Relaxed structures: Cu3Sn with Pt on 3 of 30 Cu sites

The cell and atoms relaxed within their starting symmetry. The learned potential PET-MAD chose the sites of any additives.

The crystal (Cu27Pt3Sn10), relaxed in r2SCAN:
{"group": "Pm", "cell": {"a": 5.483, "b": 4.323, "c": 24.284, "beta": 96.09}, "sites": [["Cu", "1a", 0.0679, 0, 0.63], ["Cu", "1a", 0.165, 0, 0.8283], ["Cu", "1a", 0.3636, 0, 0.2357], ["Cu", "1a", 0.4657, 0, 0.4325], ["Cu", "1a", 0.56, 0, 0.1451], ["Cu", "1a", 0.5632, 0, 0.6295], ["Cu", "1a", 0.6557, 0, 0.8269], ["Cu", "1a", 0.6757, 0, 0.3427], ["Cu", "1a", 0.7733, 0, 0.5396], ["Cu", "1a", 0.7824, 0, 0.0282], ["Cu", "1a", 0.8707, 0, 0.738], ["Cu", "1a", 0.871, 0, 0.2371], ["Cu", "1a", 0.9701, 0, 0.4334], ["Cu", "1a", 0.9755, 0, 0.9355], ["Cu", "1b", 0.0141, 0.5, 0.0592], ["Cu", "1b", 0.0334, 0.5, 0.5681], ["Cu", "1b", 0.1325, 0.5, 0.7653], ["Cu", "1b", 0.1333, 0.5, 0.2651], ["Cu", "1b", 0.2105, 0.5, 0.9674], ["Cu", "1b", 0.2298, 0.5, 0.4613], ["Cu", "1b", 0.3288, 0.5, 0.6585], ["Cu", "1b", 0.3463, 0.5, 0.1765], ["Cu", "1b", 0.4261, 0.5, 0.8558], ["Cu", "1b", 0.4402, 0.5, 0.3717], ["Cu", "1b", 0.5388, 0.5, 0.5689], ["Cu", "1b", 0.6349, 0.5, 0.7659], ["Cu", "1b", 0.9344, 0.5, 0.3709], ["Pt", "1a", 0.2706, 0, 0.0341], ["Pt", "1b", 0.7211, 0.5, 0.963], ["Pt", "1b", 0.8398, 0.5, 0.1676], ["Sn", "1a", 0.0764, 0, 0.1342], ["Sn", "1a", 0.1711, 0, 0.3354], ["Sn", "1a", 0.2689, 0, 0.5318], ["Sn", "1a", 0.3641, 0, 0.7288], ["Sn", "1a", 0.4537, 0, 0.9272], ["Sn", "1b", 0.5375, 0.5, 0.0697], ["Sn", "1b", 0.6385, 0.5, 0.272], ["Sn", "1b", 0.7346, 0.5, 0.4694], ["Sn", "1b", 0.833, 0.5, 0.6665], ["Sn", "1b", 0.9277, 0.5, 0.8632]]}
